Relaxed surfaces of ErNb2Fe9 (R-3m)

Miller indices refer to the conventional cell with roughly a = 4.9 Å, c = 23.5 Å. A slab's termination, or an adsorbate's site, needn't be the most stable one. Unless it was free, the lattice is the bulk crystal's, which may come from another functional.

A (0001) slab (2 Er, 18 Fe and 4 Nb atoms, net moment 40.2 μB), relaxed in r2SCAN with the first 11 atoms held:
24
Lattice="4.9359 0 0 -2.468 4.2746 0 0 0 29.0647" pbc="T T F"
Fe 0 0 11.596
Nb 2.468 1.425 12.135
Fe 0 1.435 13.522
Fe -1.226 3.557 13.522
Fe 1.226 3.557 13.522
Er 2.468 1.425 15.547
Fe 0 2.85 15.542
Fe 0 0 15.552
Fe 0 1.415 17.572
Fe -1.242 3.567 17.572
Fe 1.242 3.567 17.572
Fe 0 0 7.625
Fe 2.468 1.425 7.65
Er 0 2.85 7.788
Fe 1.239 0.715 9.665
Fe 3.697 0.715 9.665
Fe 2.468 2.844 9.665
Nb 0 2.85 11.075
Nb 2.468 1.425 18.969
Fe 0 2.85 19.519
Nb 0 0 20.065
Fe 2.468 0.02 21.418
Fe 1.252 2.127 21.418
Fe 3.684 2.127 21.418

A (01-12) slab (3 Er, 27 Fe and 6 Nb atoms, net moment 59 μB), relaxed in r2SCAN with the first 12 atoms held:
36
Lattice="4.9359 0 0 0 8.4005 0 0 0 26.6475" pbc="T T F"
Fe 2.468 1.3 11.661
Er 0 5.5 11.661
Fe 2.468 7.402 12.357
Nb 0 0.309 12.819
Fe 1.226 2.869 12.989
Fe 3.71 2.869 12.989
Fe 2.468 5.021 13.003
Fe 0 4.529 14.34
Fe 1.242 6.682 14.354
Fe 3.694 6.682 14.354
Nb 2.468 0.841 14.525
Fe 0 2.149 14.986
Fe 0 2.653 7.736
Er 2.468 7.075 7.738
Fe 0 0.443 8.338
Nb 2.468 1.814 8.866
Fe 1.209 4.313 8.986
Fe 3.727 4.313 8.986
Fe 0 6.461 9.001
Fe 2.468 5.959 10.272
Fe 1.228 8.125 10.323
Fe 3.708 8.125 10.323
Nb 0 2.306 10.537
Fe 2.468 3.601 10.98
Er 2.468 4.022 15.718
Fe 0 8.257 15.658
Fe 0 5.914 16.379
Nb 2.468 7.241 16.759
Fe 1.267 1.439 17.018
Fe 3.669 1.439 17.018
Fe 0 3.54 17.236
Nb 0 7.816 18.294
Fe 2.468 3.079 18.444
Fe 1.27 5.323 18.359
Fe 3.666 5.323 18.359
Fe 2.468 0.333 18.776

A (10-11) slab (3 Er, 27 Fe and 6 Nb atoms, net moment 60 μB), relaxed in r2SCAN with the first 12 atoms held:
36
Lattice="4.9359 0 0 -2.468 8.0298 0 0 0 27.1044" pbc="T T F"
Fe 2.468 0.257 11.847
Fe 1.242 2.371 12.185
Fe 3.694 2.371 12.185
Fe 0 4.394 12.549
Fe -1.242 6.417 12.913
Fe 1.242 6.417 12.913
Fe 0 0.501 13.251
Nb 2.468 4.116 14.047
Fe 0 2.753 14.302
Er 2.468 0.759 14.652
Fe 2.468 6.794 15.002
Nb 0 5.431 15.258
Fe 2.468 7.441 7.633
Fe 1.209 1.546 8.035
Fe 3.727 1.546 8.035
Fe 2.468 3.632 8.336
Fe -1.264 5.641 8.799
Fe 1.264 5.641 8.799
Fe 0 7.708 8.932
Nb 0 3.359 9.748
Fe 2.468 1.965 10.08
Er 2.468 8.027 10.44
Fe 0 6.052 10.812
Nb 2.468 4.665 11.067
Fe 0 1.016 16.078
Fe 1.226 3.082 16.415
Fe 3.71 3.082 16.415
Fe 2.468 5.123 16.715
Fe -1.227 7.188 17.101
Fe 1.227 7.188 17.101
Fe 2.468 1.23 17.482
Nb 0 4.857 18.085
Fe 2.468 3.478 18.577
Er 0 1.464 18.886
Nb 2.468 6.043 19.176
Fe 0 7.364 19.184

A (02-21) slab (5 Er, 45 Fe and 10 Nb atoms, net moment 97.5 μB), relaxed in r2SCAN with the first 19 atoms held:
60
Lattice="4.9359 0 0 -2.468 15.8689 0 0 0 25.5682" pbc="T T F"
Fe 0 1.632 11.024
Fe -1.226 9.568 11.01
Fe 1.226 9.568 11.01
Nb 2.468 3.014 11.139
Fe 2.468 7.482 11.542
Fe 2.468 11.422 11.897
Fe 2.468 15.362 12.253
Nb 0 3.961 12.655
Fe 2.468 5.343 12.77
Fe -1.226 13.276 12.785
Fe 1.226 13.276 12.785
Er 0 7.359 12.962
Fe 1.226 1.441 13.139
Fe 3.71 1.441 13.139
Fe 2.468 9.374 13.153
Nb 0 10.757 13.268
Fe 0 15.225 13.671
Fe 2.468 3.296 14.026
Fe 2.468 7.235 14.381
Fe 0 11.742 7.767
Fe 0 15.719 7.945
Fe 0 5.762 8.495
Nb 2.468 4.332 8.578
Fe -1.201 13.649 8.596
Fe 1.201 13.649 8.596
Er 2.468 7.772 8.694
Fe 1.277 1.809 8.891
Fe 3.658 1.809 8.891
Fe 0 9.735 8.903
Nb 2.468 11.188 9.082
Fe 2.468 15.623 9.297
Fe 0 3.701 9.723
Fe 0 7.616 10.15
Nb 0 12.106 10.577
Fe 2.468 13.493 10.648
Fe 1.242 5.556 10.657
Fe 3.694 5.556 10.657
Er 0 15.503 10.816
Nb 2.468 11.728 14.73
Fe 1.227 5.163 14.917
Fe 3.709 5.163 14.917
Fe 0 13.109 14.93
Er 2.468 15.101 15.116
Fe 2.468 1.207 15.289
Nb 0 2.624 15.314
Fe -1.241 9.159 15.265
Fe 1.241 9.159 15.265
Fe 0 7.085 15.802
Fe 0 11.033 16.186
Nb 2.468 3.544 16.733
Fe 0 14.99 16.683
Fe 0 4.782 16.966
Fe -1.279 12.924 17.031
Fe 1.279 12.924 17.031
Er 2.468 6.936 17.217
Fe 1.202 1.158 17.334
Fe 3.734 1.158 17.334
Nb 2.468 10.397 17.317
Fe 0 8.983 17.413
Fe 2.468 14.925 17.962

A (11-26) slab (5 Er, 45 Fe and 10 Nb atoms, net moment 100.1 μB), relaxed in r2SCAN:
60
Lattice="8.5493 0 0 2.8498 9.3172 0 0 0 25.798" pbc="T T F"
Fe 7.12 4.893 7.712
Nb 4.182 1.554 8.673
Fe 1.339 1.938 8.666
Fe 5.039 4.283 8.705
Fe 9.205 4.339 8.728
Fe 5.758 6.663 8.719
Fe 8.505 6.716 8.69
Er 2.86 6.789 8.681
Fe 9.399 9.188 8.747
Fe 4.94 9.035 8.806
Nb 7.11 2.566 9.15
Fe 2.85 3.607 9.743
Fe 7.12 8.407 9.777
Nb 8.558 0.27 10.549
Fe 4.256 5.387 10.743
Fe 10.006 5.411 10.748
Fe 5.702 0.723 10.818
Fe 4.989 3.04 10.806
Fe 9.278 3.002 10.788
Er 7.136 5.43 10.829
Fe 5.006 7.738 10.804
Fe 9.281 7.75 10.789
Nb 2.853 1.187 11.142
Fe 7.135 2.375 11.846
Fe 2.85 7.116 11.849
Nb 7.124 8.304 12.63
Fe 0.704 1.724 12.884
Fe 4.974 1.714 12.91
Er 2.85 4.088 12.899
Fe 5.695 4.094 12.906
Fe 8.554 4.081 12.892
Fe 4.995 6.451 12.914
Fe 9.275 6.461 12.888
Fe 4.275 8.746 12.899
Nb 9.974 9.188 13.168
Fe 2.849 1.059 13.949
Fe 7.114 5.8 13.952
Nb 2.847 6.988 14.656
Fe 0.693 0.437 14.994
Fe 4.968 0.425 15.009
Er 7.112 2.745 14.969
Fe 9.26 5.135 14.992
Fe 4.971 5.173 15.01
Fe 8.547 7.452 14.98
Fe 1.444 2.788 15.055
Fe 4.242 2.764 15.05
Nb 5.691 7.905 15.249
Fe 9.978 9.085 16.021
Fe 2.85 4.568 16.055
Nb 7.139 5.609 16.648
Fe 3.609 8.457 16.992
Er 2.839 1.386 17.117
Fe 5.744 1.459 17.108
Fe 8.49 1.512 17.079
Fe 5.043 3.836 17.07
Fe 9.21 3.892 17.093
Fe 4.361 6.237 17.132
Nb 10.067 6.621 17.125
Fe 7.699 8.304 17.051
Fe 7.129 3.282 18.086

A (11-20) slab (5 Er, 45 Fe and 10 Nb atoms, net moment 99.4 μB), relaxed in r2SCAN with the first 24 atoms held:
60
Lattice="8.4005 0 0 -2.9002 8.0423 0 0 0 26.3942" pbc="T T F"
Fe 4.2 0 11.35
Fe 1.901 0.696 11.35
Fe -0.479 1.342 11.35
Nb 3.741 2.864 11.35
Er -1.45 4.021 11.35
Nb 1.759 5.179 11.35
Fe 5.979 6.7 11.35
Fe 3.599 7.346 11.35
Fe 5.769 1.328 12.593
Fe 1.181 2.693 12.576
Fe 4.319 5.349 12.576
Fe -0.269 6.714 12.593
Er 0 0 13.818
Nb 3.209 1.157 13.818
Fe 7.429 2.679 13.818
Fe 5.049 3.325 13.818
Fe 2.75 4.021 13.818
Fe 0.451 4.717 13.818
Fe -1.929 5.363 13.818
Nb 2.291 6.885 13.818
Fe 5.769 1.328 15.044
Fe -0.269 6.714 15.044
Fe 1.181 2.693 15.061
Fe 4.319 5.349 15.061
Fe 5.591 1.134 7.74
Fe 1.224 2.599 7.718
Fe 4.276 5.444 7.718
Fe -0.09 6.908 7.74
Er 0 0 8.834
Fe 7.404 2.695 8.8
Fe -1.903 5.348 8.8
Fe 5.031 3.315 8.871
Fe 2.75 4.021 8.905
Fe 0.469 4.727 8.871
Nb 3.194 1.184 8.996
Nb 2.306 6.858 8.996
Fe 5.804 1.346 10.091
Fe 1.121 2.705 10.118
Fe 4.379 5.337 10.118
Fe -0.304 6.696 10.091
Fe 4.2 0 16.26
Fe 1.878 0.69 16.278
Fe -0.482 1.341 16.303
Nb 3.749 2.879 16.285
Er -1.45 4.021 16.271
Nb 1.752 5.164 16.285
Fe 5.982 6.701 16.303
Fe 3.622 7.352 16.278
Fe 5.809 1.308 17.592
Fe 1.133 2.661 17.569
Fe 4.368 5.382 17.569
Fe -0.309 6.735 17.592
Nb 3.235 1.242 18.491
Nb 2.266 6.8 18.491
Er 0 0 18.695
Fe 5.051 3.304 18.692
Fe 2.75 4.021 18.718
Fe 0.45 4.739 18.692
Fe 7.399 2.763 18.778
Fe -1.899 5.279 18.778
